Relaxed structures: amorphous SiO2/HfO2 with an oxide layer of 75% In and 25% Po

Each slab has the added oxide between SiO2 below and HfO2 above. Learned potentials melted, quenched and relaxed it. DFT then relaxed only its middle, for up to 12 steps.

A slab (Hf24In6O109Po2Si24), relaxed in r2SCAN:
165
Lattice="10.5 0 0 0 10.5 0 0 0 29" pbc="T T F"
O 9.89 1.242 5.122
O 2.17 0.05 5.162
O 4.675 0.869 5.188
O 7.197 1.579 5.364
O 4.207 8.718 5.524
O 5.341 3.475 5.643
Si 0.76 0.581 5.815
Si 3.661 10.243 5.792
Si 5.706 1.906 5.907
O 4.379 6.017 5.901
O 2.787 3.875 6.004
Si 8.631 1.666 6.115
Si 4.265 4.461 6.356
Si 4.683 7.5 6.514
O 0.191 9.733 6.521
O 1.183 1.843 6.74
O 8.65 3.185 6.704
O 0.354 4.46 6.672
O 6.298 7.531 6.776
Si 1.56 3.396 6.951
O 8.454 5.859 7.079
Si 9.352 4.511 7.308
O 8.646 0.603 7.357
O 3.704 10.429 7.417
O 5.608 1.663 7.524
Si 7.62 7.162 7.663
O 8.622 8.437 7.66
Si 9.533 9.768 7.664
O 3.813 7.754 7.87
O 4.452 4.374 7.981
Si 4.726 0.668 8.447
O 2.054 3.38 8.497
O 9.582 4.357 8.904
O 10.367 10.052 9.01
Si 3.21 4.351 9.07
O 2.551 5.819 9.125
O 6.973 6.662 9.092
Si 3.14 7.31 9.236
O 5.746 10.134 9.229
O 4.051 1.55 9.577
O 1.979 8.347 9.551
Si 0.82 9.333 10.148
O 4.47 7.241 10.156
Si 6.042 6.922 10.396
O 3.727 3.865 10.521
Si 9.543 4.738 10.515
Po 7.732 1.635 10.806
Si 5.71 9.685 10.829
O 1.663 0.017 10.884
Si 4.364 2.423 10.928
O 10.256 8.469 10.914
O 0.575 4.946 10.976
O 6.567 8.316 11.038
O 5.982 2.711 11.143
O 8.692 5.943 11.223
O 8.669 3.528 11.323
O 4.178 9.662 11.268
O 5.821 5.774 11.546
O 6.579 0.222 11.704
Si 2.947 0.036 11.905
O 3.556 1.576 12.05
O 2.857 6.044 11.983
O 9.023 1.083 12.251
Si 1.404 5.326 12.364
Si 4.409 5.953 12.51
In 9.522 7.527 12.479
In 7.885 4.684 13.055
O 1.538 3.939 13.153
O 2.557 9.815 13.248
O 4.407 4.528 13.258
O 0.591 6.413 13.262
O 4.767 7.18 13.502
O 9.861 9.308 13.595
Si 9.273 0.342 13.687
O 8.189 6.61 13.911
O 0.075 1.079 14.391
O 6.5 4.065 14.52
O 7.988 0.323 14.623
O 8.985 3.552 14.581
In 0.495 3.231 14.712
In 1.214 9.778 14.719
Si 4.801 4.18 14.781
In 6.22 7.342 14.927
O 4.665 2.572 15.135
O 3.042 4.252 15.452
O 2.892 0.042 15.836
O 5.055 5.626 15.799
Po 2.36 6.12 15.878
Hf 9.245 6.773 15.928
O 7.805 8.275 15.869
O 5.407 9.365 15.886
O 0.47 5.431 15.992
Hf 7.677 3.451 16.194
O 0.554 8.392 16.188
O 1.323 2.363 16.443
O 7.993 5.464 16.442
Hf 7.289 10.278 16.397
Hf 3.359 2.111 16.46
O 6.909 1.663 16.652
Si 4.02 9.708 16.676
O 3.51 8.412 17.467
O 9.093 0.011 17.659
O 4.33 0.531 17.666
O 9.091 3.068 17.686
O 2.933 5.892 17.816
O 3.998 3.362 17.858
In 5.177 5.31 17.914
O 9.289 7.366 17.89
Hf 0.232 1.91 18.124
O 6.691 3.955 18.128
Hf 0.185 8.945 18.125
O 1.114 0.175 18.384
O 6.675 9.816 18.595
O 6.273 6.804 18.829
O 1.268 3.183 19.151
Hf 3.197 7.44 19.318
O 1.356 7.863 19.265
Hf 8.072 7.048 19.449
Hf 8.227 0.176 19.521
Hf 5.126 0.333 19.497
Hf 8.002 3.407 19.453
Hf 3.061 3.626 19.592
O 6.784 1.638 19.777
O 9.413 1.846 19.932
O 8.807 5.276 19.93
O 3.962 5.465 19.987
O 9.174 8.897 19.966
O 4.271 9.035 20.037
O 4.035 1.937 20.085
O 2.797 0.16 21.677
O 8.047 0.157 21.67
O 8.057 3.647 21.672
O 2.806 3.653 21.676
O 2.799 7.162 21.68
O 8.051 7.157 21.672
O 0.075 0.158 21.871
O 5.325 0.156 21.872
O 0.084 3.654 21.864
O 5.334 3.655 21.864
O 0.077 7.157 21.871
O 5.326 7.158 21.873
Hf 4.213 1.907 22.159
Hf 9.463 1.906 22.156
Hf 4.217 5.404 22.16
Hf 9.468 5.402 22.155
Hf 4.21 8.908 22.165
Hf 9.462 8.907 22.157
Hf 1.546 0.158 23.261
Hf 6.798 0.155 23.257
Hf 1.55 3.655 23.258
Hf 6.801 3.652 23.255
Hf 1.548 7.157 23.262
Hf 6.801 7.155 23.257
O 2.841 1.907 23.633
O 8.091 1.901 23.63
O 2.845 5.406 23.629
O 8.096 5.401 23.623
O 2.839 8.912 23.637
O 8.091 8.907 23.627
O 0.399 1.91 23.686
O 5.651 1.908 23.685
O 0.404 5.404 23.684
O 5.656 5.403 23.685
O 0.399 8.907 23.684
O 5.652 8.906 23.687

A slab (Hf24In6O109Po2Si24), relaxed in r2SCAN:
165
Lattice="10.5 0 0 0 10.5 0 0 0 29" pbc="T T F"
O 2.688 8.373 5.26
O 5.634 8.903 5.299
O 8.114 7.74 5.357
O 8.917 5.226 5.592
O 0.233 7.231 5.581
O 9.83 2.774 5.804
O 2.514 5.866 5.929
O 7.098 3.295 6.008
Si 9.237 6.753 6.02
Si 4.132 8.754 5.962
O 1.936 1.716 6.08
Si 1.753 7.309 6.107
Si 7.04 8.724 6.104
O 4.581 2.198 6.269
Si 8.638 3.799 6.305
O 4.945 4.82 6.25
O 7.721 10.191 6.323
Si 0.407 1.832 6.631
O 3.812 10.216 6.569
O 10.269 0.332 6.676
Si 5.612 3.394 6.673
Si 3.354 1.25 6.781
Si 3.883 5.871 6.825
O 4.424 7.41 6.85
Si 8.854 0.055 7.435
O 9.16 6.843 7.643
O 6.888 8.104 7.625
O 1.863 7.658 7.727
O 8.757 3.938 7.932
O 0.353 2.418 8.17
O 3.043 1.366 8.349
O 8.46 1.379 8.285
O 5.71 3.415 8.278
O 3.432 5.638 8.38
Si 8.254 7.881 8.497
O 9.001 9.326 8.48
Si 9.342 2.672 8.763
Si 2.546 6.866 9.005
O 1.275 6.212 9.742
O 2.329 9.757 9.689
Si 3.277 0.595 9.775
Si 5.433 3.986 9.85
O 4.864 0.277 10.049
O 8.152 7.362 9.993
O 3.55 7.562 10.058
O 9.25 2.74 10.348
O 5.19 5.542 10.334
O 4.229 3.169 10.546
O 6.855 3.703 10.546
Po 0.532 9.338 10.551
O 1.608 3.717 10.811
O 2.605 1.338 11.039
Si 1.387 5.295 11.107
O 6.653 9.128 11.051
Si 6.021 0.11 11.192
O 7.232 1.204 11.163
Si 7.882 2.701 11.248
Si 4.145 6.499 11.169
Si 7.725 7.988 11.441
Si 2.871 2.901 11.464
O 2.848 5.699 11.727
O 0.078 5.687 11.875
O 9.06 8.762 12.038
O 7.394 6.775 12.427
O 4.737 7.275 12.435
O 1.035 8.666 12.43
O 5.347 0.216 12.653
O 8.342 3.29 12.679
O 2.944 3.064 13.032
In 9.016 5.423 13.049
Si 10.104 8.605 13.366
O 5.827 2.734 13.706
Si 5.714 1.126 13.967
In 5.697 6.342 13.979
O 9.649 7.287 14.172
O 10.187 9.927 14.226
Po 3.368 9.091 14.285
O 7.231 0.873 14.503
O 7.425 5.234 14.579
Hf 7.673 3.093 14.709
O 2.422 7.399 14.709
O 9.922 4.751 14.848
O 4.41 0.929 14.894
In 3.764 3.025 14.908
O 5.215 8.398 14.989
O 4.579 4.964 15.124
O 9.314 2.152 15.485
In 8.837 10.489 15.628
O 2.345 9.806 15.876
O 1.983 2.103 16.022
Hf 8.841 6.458 16.031
O 7.999 8.616 16.068
Hf 0.184 3.508 16.224
O 6.6 2.975 16.372
In 2.058 6.881 16.654
Si 2.228 0.656 16.833
O 1.731 4.784 16.815
O 6.96 6.587 16.845
Hf 6.14 8.532 16.877
In 5.54 5.125 17.003
O 9.194 4.614 17.186
O 10.227 7.144 17.235
O 4.242 7.16 17.209
O 6.16 0.092 17.419
O 8.763 0.629 17.624
O 3.557 0.714 17.717
O 0.978 0.308 17.8
O 4.09 3.826 17.786
Hf 7.163 1.834 17.955
O 0.371 2.915 18.317
O 1.902 7.508 18.638
O 7.074 3.842 18.711
Hf 2.123 3.998 18.744
O 5.594 8.682 18.861
Hf 4.726 0.076 19.122
Hf 10.044 0.517 19.127
Hf 9.248 4.129 19.157
Hf 3.977 7.4 19.219
O 5.437 5.755 19.251
Hf 10.448 7.231 19.281
O 5.823 1.762 19.449
O 0.615 5.249 19.418
Hf 5.135 3.723 19.512
O 9.597 9.143 19.509
O 8.686 2.107 19.69
O 3.203 2.571 19.812
O 3.221 5.487 19.775
O 8.723 5.957 19.758
O 3.344 9.268 19.859
O 4.575 0.453 21.423
O 9.824 0.454 21.422
O 4.57 3.962 21.421
O 9.821 3.955 21.423
O 4.576 7.455 21.421
O 9.825 7.457 21.42
O 2.048 0.456 21.618
O 7.298 0.455 21.614
O 2.045 3.955 21.618
O 7.295 3.956 21.617
O 2.051 7.458 21.612
O 7.3 7.457 21.62
Hf 3.161 2.206 21.907
Hf 8.412 2.206 21.907
Hf 3.164 5.707 21.904
Hf 8.412 5.706 21.906
Hf 3.167 9.207 21.906
Hf 8.417 9.206 21.907
Hf 0.579 0.454 23.006
Hf 5.832 0.454 23.005
Hf 0.575 3.955 23.006
Hf 5.824 3.956 23.004
Hf 0.582 7.456 23.002
Hf 5.829 7.456 23.006
O 1.725 2.205 23.433
O 4.535 2.212 23.375
O 6.975 2.204 23.429
O 9.784 2.207 23.379
O 1.725 5.706 23.428
O 4.532 5.709 23.381
O 6.974 5.705 23.431
O 9.785 5.709 23.377
O 1.732 9.204 23.429
O 4.54 9.205 23.38
O 6.981 9.207 23.432
O 9.791 9.207 23.38

A slab (Hf24In6O109Po2Si24), relaxed in r2SCAN:
165
Lattice="10.5 0 0 0 10.5 0 0 0 29" pbc="T T F"
O 8.064 9.692 5.043
O 6.904 7.275 5.284
O 8.141 2.042 5.484
O 1.143 9.414 5.548
O 1.685 6.778 5.554
O 9.667 7.594 5.559
O 4.306 6.373 5.681
Si 8.178 8.204 5.748
O 1.596 1.596 5.862
O 2.412 4.269 5.922
Si 8.206 0.493 6.038
Si 0.683 7.931 6.082
O 10.346 3.455 6.237
Si 2.838 5.842 6.208
Si 5.647 7.048 6.337
Si 0.858 0.258 6.43
Si 1.409 3.101 6.495
O 9.749 0.4 6.552
Si 8.802 3.103 6.561
O 8.108 4.556 6.736
O 6.993 0.261 7.133
O 5.395 8.51 7.066
O 7.948 8.412 7.369
O 6.148 6.028 7.485
O 0.767 7.976 7.712
O 2.857 6.079 7.802
Si 6.639 9.309 7.801
O 8.52 2.298 7.957
O 1.36 10.481 7.953
O 1.627 2.932 8.082
Si 7.375 5.182 8.053
Si 0.899 9.18 8.803
O 8.563 5.96 8.903
O 6.852 3.969 8.987
Si 7.58 2.537 9.26
Si 2.366 5.853 9.324
O 6.365 9.203 9.355
O 0.749 6.133 9.555
O 10.053 9.591 9.573
O 6.445 1.478 9.699
Si 1.944 2.927 9.663
O 2.635 4.374 9.885
O 1.913 8.845 10
O 2.945 1.755 10.073
Si 9.69 6.2 10.055
O 3.375 6.81 10.157
O 8.525 2.638 10.557
O 0.614 2.884 10.616
In 4.793 2.192 10.665
O 9.388 7.542 10.92
Si 2.865 8.061 11.03
Si 9.713 9.144 11.09
Si 9.739 3.404 11.239
O 9.536 5.005 11.155
In 6.681 9.931 11.167
O 4.892 4.065 11.374
O 4.023 9.148 11.472
O 8.61 10.14 11.639
O 5.289 0.697 12.168
O 0.406 9.267 12.228
O 2.358 7.439 12.435
Si 4.082 10.233 12.707
O 9.547 3.143 12.863
Si 5.157 4.355 12.894
O 6.807 8.649 12.933
O 2.814 0.607 13.201
O 6.576 3.463 13.191
O 5.289 5.867 13.383
In 3.857 7.251 13.758
Si 0.197 9.494 13.798
O 4.049 3.577 13.864
O 10.373 0.547 14.106
Po 8.224 3.92 14.146
O 4.362 9.32 14.086
O 9.327 8.628 14.218
Si 7.639 8.62 14.257
O 1.368 8.979 14.824
O 8.432 2.175 15.134
O 0.579 2.865 15.13
O 7.604 7.111 15.07
In 2.92 0.053 15.177
Si 10.036 1.634 15.232
O 1.157 6.125 15.17
Si 4.44 3.183 15.365
In 9.645 6.709 15.412
O 4.58 1.542 15.546
O 7.067 9.588 15.5
O 3.702 7.177 15.853
O 5.712 3.978 15.964
Hf 1.289 4.37 16.218
O 3.296 3.753 16.447
O 9.699 4.838 16.542
In 6.228 0.852 16.635
Hf 1.975 7.761 16.633
O 10.088 0.94 16.667
Po 5.96 7.884 16.686
O 10.346 7.849 16.922
O 2.686 9.728 17.03
O 1.48 5.908 17.734
O 5.536 9.625 17.793
O 0.839 3.185 17.928
Hf 4.893 4.29 17.91
O 5.528 6.213 18.011
O 7.643 0.912 18.146
O 5.577 2.473 18.1
O 7.58 7.852 18.071
O 7.592 4.394 18.381
Hf 9.65 4.411 18.54
O 0.521 9.695 18.451
Hf 9.719 0.823 18.572
O 2.868 7.894 18.745
Hf 9.704 8.072 18.75
O 3.121 1.208 19.065
Hf 2.311 9.91 19.131
O 3.26 4.418 19.216
O 9.042 6.207 19.347
O 9.072 2.623 19.361
Hf 7.029 2.629 19.508
Hf 7.01 6.152 19.505
Hf 6.797 9.691 19.497
O 8.792 9.698 19.511
Hf 2.002 2.748 19.563
Hf 2.129 6.189 19.6
O 0.713 1.124 20.032
O 5.886 4.411 20.052
O 0.695 4.551 20.076
O 0.652 7.636 20.082
O 6.044 7.912 20.132
O 6.044 0.902 20.166
O 1.944 2.683 21.715
O 7.199 2.679 21.724
O 1.948 6.178 21.715
O 7.199 6.173 21.72
O 1.944 9.676 21.715
O 7.193 9.682 21.722
O 4.669 2.679 21.909
O 9.92 2.683 21.92
O 4.672 6.179 21.917
O 9.92 6.182 21.912
O 4.668 9.681 21.917
O 9.914 9.679 21.907
Hf 0.529 0.929 22.195
Hf 5.784 0.931 22.206
Hf 0.535 4.433 22.201
Hf 5.786 4.428 22.203
Hf 0.533 7.932 22.197
Hf 5.782 7.93 22.203
Hf 3.196 2.678 23.299
Hf 8.447 2.68 23.31
Hf 3.196 6.178 23.303
Hf 8.449 6.179 23.305
Hf 3.193 9.679 23.302
Hf 8.447 9.678 23.304
O 1.897 0.929 23.668
O 4.338 0.933 23.727
O 7.15 0.933 23.683
O 9.592 0.925 23.723
O 1.898 4.434 23.678
O 4.34 4.425 23.722
O 7.15 4.429 23.681
O 9.594 4.434 23.728
O 1.901 7.931 23.672
O 4.342 7.928 23.728
O 7.153 7.928 23.674
O 9.595 7.931 23.725

A slab (Hf24In6O109Po2Si24), relaxed in r2SCAN:
165
Lattice="10.5 0 0 0 10.5 0 0 0 29" pbc="T T F"
O 3.106 8.949 5.071
O 0.48 10.253 5.1
O 5.95 8.423 5.222
O 4.925 0.256 5.552
Si 4.584 9.181 5.749
O 8.492 9.428 5.659
O 8.967 1.576 5.8
Si 1.683 9.349 5.794
O 7.892 6.78 5.897
Si 9.61 0.079 5.978
Si 7.364 8.308 6.066
O 0.907 7.991 6.187
O 6.48 2.259 6.315
O 8.209 4.13 6.49
O 10.202 5.732 6.61
Si 8.014 2.541 6.722
Si 5.309 1.259 6.756
Si 8.597 5.654 6.841
O 3.987 2.076 7.124
O 2.145 10.183 7.106
Si 0.682 6.831 7.266
O 4.511 8.769 7.343
O 10.131 0.107 7.536
O 2.105 6.207 7.637
O 7.072 8.589 7.65
O 5.833 0.377 8.018
Si 1.116 0.447 8.099
O 1.533 2.036 8.084
O 8.243 2.182 8.294
Si 3.064 2.583 8.322
Si 5.747 9.278 8.288
O 3.358 4.165 8.39
O 8.265 6.064 8.391
O 0.012 7.313 8.67
Si 2.675 5.5 8.957
Si 9.135 6.939 9.436
O 3.859 2.022 9.681
O 1.167 10.458 9.664
O 1.281 4.873 9.785
O 5.641 8.884 9.785
Si 8.202 2.15 9.89
O 3.566 6.512 9.857
O 8.386 8.298 9.863
O 6.63 2.371 10.308
O 8.606 0.615 10.391
O 9.377 3.253 10.362
Si 10.424 4.592 10.712
O 9.502 5.941 10.657
Si 5.09 1.955 10.773
O 2.054 8.336 10.931
Si 8.543 9.544 10.898
Si 1.102 9.637 11.077
Si 3.359 7.419 11.227
O 5.114 0.427 11.342
Si 5.642 9.414 11.305
O 10.044 9.191 11.449
O 7.195 9.394 11.828
O 4.567 8.336 11.866
O 4.716 2.92 12.002
O 0.351 4.324 12.24
O 3.081 6.339 12.355
O 1.446 10.415 12.453
Po 0.001 2 12.915
Si 5.256 3.3 13.492
O 6.893 3.322 13.486
O 9.56 0.422 13.714
O 4.897 4.884 13.69
Si 3.564 5.811 13.797
In 0.467 9.112 14.058
O 1.45 2.171 14.19
In 0.182 5.191 14.221
O 9.371 3.344 14.284
O 2.304 5.002 14.376
O 4.684 2.339 14.639
O 1.131 7.292 14.734
Si 7.803 3.331 14.845
O 8.985 6.098 14.846
O 3.986 6.938 14.91
O 9.076 8.686 14.882
In 8.769 0.16 15.633
O 7.61 1.891 15.573
Si 8.809 7.358 15.808
O 0.619 10.234 15.915
O 7.177 4.342 15.977
In 5.676 6.089 16.042
O 3.751 10.486 16.049
In 5.608 1.148 16.067
Po 2.138 1.21 16.055
O 6.86 9.96 16.052
Hf 2.188 6.174 16.226
O 0.655 4.831 16.309
O 7.287 7.36 16.402
O 3.871 5.006 16.495
O 9.613 7.716 17.246
O 2.05 7.907 17.62
O 5.502 2.679 17.764
O 9.153 2.686 17.845
O 2.168 2.784 17.845
O 5.319 7.935 17.827
O 9.039 10.326 17.826
Hf 7 9.155 17.906
O 1.95 0.127 18.004
O 9.032 5.193 18.039
O 5.492 0.05 18.055
O 5.757 5.269 18.09
Hf 0.331 9.209 18.095
In 3.718 9.271 18.137
Hf 7.405 3.926 18.18
Hf 0.272 4.027 18.194
O 2.103 5.325 18.213
Hf 3.896 4.037 18.286
Hf 9.068 1.279 19.42
O 7.411 7.708 19.364
Hf 5.561 1.372 19.549
Hf 9.065 6.54 19.495
Hf 5.554 6.676 19.533
Hf 2.104 1.454 19.577
O 7.325 2.479 19.618
Hf 2.054 6.74 19.594
O 0.271 7.793 19.581
O 0.339 2.479 19.671
O 3.845 2.54 19.768
O 3.754 7.752 19.775
O 0.278 5.221 19.948
O 0.238 10.415 19.869
O 7.314 10.438 19.86
O 3.755 0.019 19.968
O 3.931 5.232 19.956
O 7.375 5.193 19.979
O 2.062 1.103 21.607
O 5.563 1.102 21.611
O 9.063 1.103 21.611
O 2.064 6.354 21.616
O 5.563 6.35 21.614
O 9.066 6.354 21.613
O 2.066 3.827 21.806
O 5.565 3.824 21.807
O 9.066 3.827 21.811
O 2.066 9.075 21.809
O 5.566 9.073 21.805
O 9.064 9.075 21.807
Hf 0.315 4.942 22.098
Hf 3.816 4.941 22.096
Hf 7.316 4.939 22.096
Hf 0.314 10.19 22.092
Hf 3.817 10.188 22.091
Hf 7.316 10.19 22.094
Hf 2.065 2.352 23.193
Hf 5.564 2.352 23.197
Hf 9.065 2.352 23.197
Hf 2.064 7.604 23.201
Hf 5.565 7.603 23.197
Hf 9.064 7.603 23.198
O 0.315 1.057 23.564
O 3.815 1.056 23.562
O 7.316 1.056 23.568
O 0.318 3.497 23.621
O 3.815 3.498 23.621
O 7.314 3.497 23.623
O 0.314 6.308 23.572
O 3.816 6.307 23.569
O 7.315 6.307 23.567
O 3.816 8.749 23.622
O 7.313 8.748 23.622
O 0.314 8.751 23.62

A slab (Hf24In6O109Po2Si24), relaxed in r2SCAN:
165
Lattice="10.5 0 0 0 10.5 0 0 0 29" pbc="T T F"
O 5.563 3.87 5.137
O 8.309 4.967 5.151
O 2.836 3.386 5.371
O 0.028 6.51 5.41
O 0.514 9.245 5.526
O 0.252 3.848 5.634
O 1.137 1.319 5.829
Si 7.028 4.199 5.839
Si 9.777 5.136 5.873
O 6.629 0.207 6.031
O 9.182 0.542 6.05
O 7.637 2.713 6.047
Si 4.324 3.213 6.013
O 4.456 1.588 6.142
Si 1.472 2.885 6.107
Si 0.607 7.782 6.24
O 4.326 9.26 6.19
Si 0.201 0.11 6.361
Si 7.81 1.194 6.547
Si 5.103 0.162 6.583
O 2.194 7.564 6.559
O 6.644 5.121 7.134
Si 3.623 8.075 7.129
O 4.559 6.758 7.343
O 4.365 4.037 7.435
O 9.522 5.233 7.46
O 10.154 7.907 7.564
O 1.792 2.909 7.699
Si 5.218 5.362 7.902
O 0.399 10.289 7.983
O 7.838 1.337 8.148
O 5.194 0.178 8.191
Si 8.233 5.223 8.432
O 3.38 8.829 8.555
Si 10.381 8.952 8.796
O 10.168 2.554 8.95
O 7.975 3.819 9.136
Si 8.616 2.294 9.191
Si 1.271 2.631 9.241
O 7.865 6.502 9.281
O 5.669 8.025 9.324
Si 5.016 9.552 9.363
O 5.581 5.472 9.453
O 9.125 9.564 9.63
O 0.58 7.896 9.784
O 1.72 1.317 10.096
O 1.615 3.971 10.1
Si 6.378 6.817 10.051
O 6.556 10.08 10.095
Si 8.022 10.392 10.534
O 8.366 1.541 10.572
O 4.202 10.118 10.628
O 2.514 6.42 10.724
Si 1.59 7.751 11.01
Si 2.47 4.82 11.209
O 3.946 4.12 11.304
O 2 9.273 11.285
Si 1.723 0.387 11.486
O 6.506 6.925 11.636
O 5.298 1.785 11.706
Si 4.486 0.388 12.005
O 8.162 10.09 12.097
O 0.381 0.57 12.304
Si 4.909 3.233 12.294
O 2.966 0.849 12.446
O 6.33 4.125 12.424
O 9.272 5.696 12.469
O 0.884 7.349 12.466
O 1.787 4.799 12.67
Po 8.562 3.698 12.8
O 3.972 6.552 13.155
O 5.085 9.978 13.169
Si 9.947 6.936 13.258
In 6.886 9.021 13.306
Hf 5.765 5.965 13.381
O 9.07 8.216 13.538
In 9.528 10.462 13.719
O 4.285 3.152 13.758
O 9.121 2.082 13.996
Hf 2.232 6.239 13.977
O 6.57 7.394 14.487
O 8.161 4.366 14.601
O 0.209 6.513 14.669
O 7.72 10.17 14.828
O 5.69 5.173 15.239
O 0.384 9.516 15.239
O 2.837 8.04 15.254
Po 2.309 9.969 15.343
O 2.641 5.125 15.52
In 4.973 3.326 15.662
O 0.44 3.523 15.815
Hf 9.049 2.945 15.962
O 6.603 2.138 16.338
Si 1.883 3.95 16.314
O 3.002 2.708 16.423
In 6.819 6.518 16.399
In 10.151 7.566 16.443
O 9.196 1.155 16.627
Hf 7.527 0.036 16.738
O 8.722 6.136 17.073
O 2.387 9.704 17.347
O 5.641 9.752 17.283
In 3.298 7.645 17.424
O 8.633 8.863 17.409
O 5.197 6.872 17.626
O 1.29 7.093 17.649
O 8.342 3.633 17.774
O 5.061 4.08 17.838
O 1.854 4.389 17.885
Hf 6.597 2.683 18.356
Hf 3.201 2.828 18.547
O 7.202 0.864 18.715
O 4.762 1.648 18.849
O 1.755 1.575 18.931
Hf 8.678 5.091 19.194
Hf 5.41 10.246 19.16
Hf 5.143 5.615 19.306
O 3.31 6.597 19.311
O 7.226 6.563 19.294
Hf 8.615 8.231 19.326
Hf 1.654 10.227 19.341
Hf 1.361 5.777 19.351
O 9.983 6.709 19.415
O 3.489 9.5 19.747
O 6.853 4.087 19.837
O 10.469 4.282 19.822
O 10.404 9.331 19.759
O 3.521 4.177 19.919
O 6.901 9.104 19.889
O 1.677 0.138 21.47
O 5.182 0.136 21.469
O 8.68 0.14 21.47
O 1.686 5.388 21.483
O 5.185 5.387 21.483
O 8.688 5.393 21.489
O 1.681 2.862 21.675
O 5.184 2.861 21.672
O 8.683 2.865 21.678
O 1.686 8.109 21.667
O 5.184 8.107 21.668
O 8.685 8.111 21.676
Hf 3.435 9.225 21.95
Hf 3.433 3.977 21.963
Hf 6.933 3.979 21.969
Hf 10.434 3.979 21.971
Hf 6.933 9.224 21.954
Hf 10.436 9.227 21.952
Hf 1.68 1.387 23.058
Hf 5.182 1.387 23.057
Hf 8.681 1.387 23.059
Hf 1.687 6.642 23.065
Hf 5.184 6.64 23.066
Hf 8.687 6.643 23.072
O 3.432 0.093 23.421
O 6.93 0.092 23.426
O 10.429 0.092 23.427
O 3.437 5.345 23.438
O 6.935 5.345 23.444
O 10.442 5.346 23.447
O 3.432 2.534 23.487
O 6.93 2.534 23.491
O 10.431 2.533 23.492
O 3.435 7.79 23.486
O 6.933 7.788 23.487
O 10.439 7.79 23.485

A slab (Hf24In6O109Po2Si24), relaxed in r2SCAN:
165
Lattice="10.5 0 0 0 10.5 0 0 0 29" pbc="T T F"
O 8.124 0.929 5.144
O 9.106 3.44 5.344
O 7.974 6.078 5.288
O 0.269 1.223 5.416
O 7.489 8.835 5.361
O 5.513 0.102 5.457
Si 9.298 1.867 5.782
Si 7.098 10.354 5.806
O 2.879 0.58 5.956
O 4.642 2.486 6.049
Si 7.268 7.373 6.041
Si 8.251 4.642 6.066
O 5.643 7.14 6.081
O 1.047 9.253 6.221
Si 1.318 0.357 6.336
Si 4.408 0.924 6.34
O 6.774 4.021 6.266
O 4.247 4.987 6.303
O 2.831 7.26 6.4
Si 5.257 3.793 6.735
Si 4.265 6.544 6.723
Si 1.547 7.996 7.127
O 7.22 0.104 7.418
O 9.171 1.807 7.402
O 0.276 7.023 7.409
O 9.016 5.047 7.456
O 8.074 7.434 7.475
O 4.71 0.629 7.93
O 1.049 0.831 7.873
Si 9.333 6.546 8.03
O 5.75 8.758 8.234
O 5.366 3.629 8.348
O 4.401 6.579 8.345
O 2.059 8.61 8.534
Si 6.03 10.327 8.471
Si 10.263 1.562 8.555
O 2.837 3.448 8.908
O 0.267 2.934 9.194
Si 5.123 7.662 9.285
Si 4.33 3.539 9.557
O 9.554 6.554 9.614
O 9.404 0.731 9.685
O 6.666 0.221 9.893
Si 1.569 3.495 9.937
Si 2.54 8.99 10.041
O 2.618 0.102 10.248
O 6.105 6.816 10.243
O 4.054 8.437 10.226
O 4.48 2.138 10.408
O 1.21 5.015 10.372
Si 8.01 0.929 10.512
O 7.641 2.508 10.634
O 4.466 4.775 10.576
Si 10.273 5.678 10.775
Si 3.196 1.351 11.08
O 9.331 4.438 11.096
O 2.014 2.487 11.16
O 1.642 8.387 11.238
Si 5.559 5.715 11.342
Si 8.036 3.719 11.64
O 6.779 4.713 11.739
O 8.12 0.392 12.021
O 10.423 6.599 12.07
Si 0.589 8.026 12.442
O 7.516 8.34 12.371
O 3.834 0.82 12.5
O 10.012 9.221 12.486
O 4.998 6.442 12.646
Si 8.468 9.531 12.867
Po 5.407 2.133 13.087
O 8.296 3.135 13.114
O 4.065 3.544 13.182
O 0.431 3.179 13.606
In 6.17 7.724 13.707
O 1.259 7.879 13.897
Si 9.476 3.213 14.288
In 2.245 3.558 14.335
O 8.185 9.802 14.434
Po 3.074 9.264 14.498
O 6.014 1.362 14.851
O 5.054 8.924 15.032
O 9.224 4.613 15.066
O 2.545 5.5 15.095
O 2.825 0.565 15.243
O 9.134 1.925 15.207
O 6.765 6.938 15.48
O 3.675 3.062 15.71
Hf 7.705 0.753 15.758
In 1.004 6.615 15.852
O 2.509 8.212 16.144
In 4.297 5.064 16.163
O 6.274 4.386 16.267
Hf 7.999 5.559 16.3
O 9.581 7.033 16.376
O 1.209 2.909 16.797
Hf 2.834 1.723 16.962
In 6.041 8.214 17.037
O 7.936 9.809 17.392
O 7.471 1.758 17.515
O 4.428 6.835 17.622
O 1.876 10.462 17.643
O 1.017 5.472 17.846
O 4.671 1.713 17.899
O 8.163 4.367 17.972
In 9.324 8.364 18.026
O 4.719 9.545 17.96
Hf 6.197 3.273 18.149
O 4.361 4.217 18.114
O 7.466 6.961 18.066
Hf 2.905 8.624 18.136
O 0.915 8.234 18.451
Hf 0.778 3.48 18.628
O 9.982 1.848 19.039
O 2.145 2.09 19.099
Hf 8.053 0.758 19.262
Hf 0.997 0.417 19.383
Hf 4.225 5.679 19.412
Hf 4.846 0.479 19.453
Hf 8.177 5.665 19.492
Hf 0.981 6.456 19.577
O 9.546 7.118 19.707
O 2.906 7.246 19.655
O 6.422 1.978 19.773
O 6.232 4.83 19.822
O 9.656 9.926 19.78
O 9.974 4.616 19.935
O 2.513 4.698 19.928
O 6.482 9.909 19.893
O 2.913 9.976 19.911
O 1.045 0.564 21.565
O 4.545 0.571 21.562
O 8.045 0.571 21.564
O 1.049 5.814 21.569
O 4.546 5.822 21.567
O 8.045 5.824 21.569
O 1.047 3.288 21.759
O 4.546 3.296 21.762
O 8.049 3.297 21.757
O 1.046 8.538 21.75
O 4.547 8.545 21.764
O 8.045 8.545 21.762
Hf 6.297 4.414 22.047
Hf 2.795 9.658 22.043
Hf 6.295 9.662 22.049
Hf 9.796 9.661 22.044
Hf 2.796 4.41 22.052
Hf 9.799 4.412 22.051
Hf 4.545 1.823 23.148
Hf 8.046 1.827 23.146
Hf 1.046 7.075 23.148
Hf 1.045 1.821 23.15
Hf 4.545 7.073 23.153
Hf 8.045 7.077 23.153
O 2.794 0.528 23.515
O 6.293 0.533 23.518
O 9.795 0.531 23.517
O 2.798 5.781 23.523
O 6.294 5.783 23.521
O 9.796 5.783 23.522
O 2.794 2.97 23.58
O 6.298 2.974 23.572
O 9.796 2.973 23.577
O 2.791 8.223 23.575
O 6.296 8.225 23.581
O 9.799 8.225 23.573
